Relaxed structures from a DFT study of these cases:
- dissolved Al in Zr (P63/mmc)
- Al on Zr's site in Zr (P63/mmc)
- Al migration by the vacancy mechanism in Zr (P63/mmc)

They can include metastable forms and reference structures, such as a clean host or a free molecule. Learned potentials proposed many of the starting structures, and made any amorphous part.

The perfect supercell (Zr96), relaxed in r2SCAN:
96
Lattice="12.9792 0 0 -6.4896 11.2403 0 0 0 15.4665" pbc="T T T"
Zr -0.005 1.873 1.288
Zr 3.24 1.874 1.289
Zr 6.485 1.874 1.288
Zr 9.73 1.874 1.288
Zr -1.627 4.684 1.288
Zr 1.617 4.684 1.288
Zr 4.862 4.684 1.288
Zr 8.107 4.684 1.289
Zr -3.249 7.494 1.288
Zr -0.005 7.494 1.288
Zr 3.24 7.494 1.288
Zr 6.485 7.494 1.288
Zr -4.872 10.304 1.288
Zr -1.628 10.304 1.288
Zr 1.617 10.304 1.288
Zr 4.862 10.304 1.288
Zr 1.62 0.936 3.866
Zr 4.864 0.936 3.866
Zr 8.109 0.936 3.866
Zr 11.354 0.936 3.866
Zr -0.003 3.745 3.866
Zr 3.242 3.746 3.866
Zr 6.487 3.746 3.866
Zr 9.731 3.746 3.866
Zr -1.625 6.556 3.866
Zr 1.62 6.556 3.866
Zr 4.865 6.556 3.866
Zr 8.109 6.556 3.866
Zr -3.247 9.366 3.866
Zr -0.003 9.366 3.866
Zr 3.242 9.366 3.866
Zr 6.487 9.366 3.866
Zr -0.005 1.873 6.444
Zr 3.24 1.874 6.444
Zr 6.485 1.874 6.444
Zr 9.729 1.874 6.444
Zr -1.627 4.684 6.444
Zr 1.617 4.684 6.444
Zr 4.862 4.684 6.444
Zr 8.107 4.684 6.444
Zr -3.249 7.494 6.444
Zr -0.005 7.494 6.444
Zr 3.24 7.494 6.444
Zr 6.485 7.494 6.444
Zr -4.872 10.304 6.444
Zr -1.628 10.304 6.444
Zr 1.617 10.304 6.444
Zr 4.862 10.304 6.444
Zr 1.62 0.936 9.022
Zr 4.864 0.936 9.022
Zr 8.109 0.936 9.021
Zr 11.354 0.936 9.021
Zr -0.003 3.745 9.021
Zr 3.241 3.746 9.022
Zr 6.487 3.746 9.022
Zr 9.731 3.746 9.021
Zr -1.625 6.556 9.022
Zr 1.62 6.556 9.021
Zr 4.865 6.556 9.022
Zr 8.109 6.556 9.022
Zr -3.248 9.366 9.021
Zr -0.003 9.367 9.021
Zr 3.242 9.366 9.021
Zr 6.487 9.366 9.022
Zr -0.005 1.873 11.599
Zr 3.24 1.874 11.6
Zr 6.485 1.874 11.6
Zr 9.729 1.874 11.599
Zr -1.628 4.684 11.599
Zr 1.617 4.684 11.599
Zr 4.862 4.684 11.6
Zr 8.107 4.684 11.6
Zr -3.249 7.494 11.6
Zr -0.005 7.494 11.599
Zr 3.24 7.494 11.599
Zr 6.485 7.494 11.599
Zr -4.872 10.304 11.6
Zr -1.628 10.304 11.599
Zr 1.617 10.304 11.599
Zr 4.862 10.304 11.599
Zr 1.62 0.936 14.177
Zr 4.864 0.936 14.177
Zr 8.11 0.936 14.177
Zr 11.354 0.936 14.177
Zr -0.003 3.745 14.177
Zr 3.241 3.746 14.177
Zr 6.487 3.746 14.177
Zr 9.731 3.746 14.177
Zr -1.625 6.556 14.177
Zr 1.62 6.556 14.177
Zr 4.865 6.556 14.177
Zr 8.109 6.556 14.177
Zr -3.248 9.366 14.177
Zr -0.003 9.367 14.177
Zr 3.242 9.366 14.177
Zr 6.487 9.366 14.177
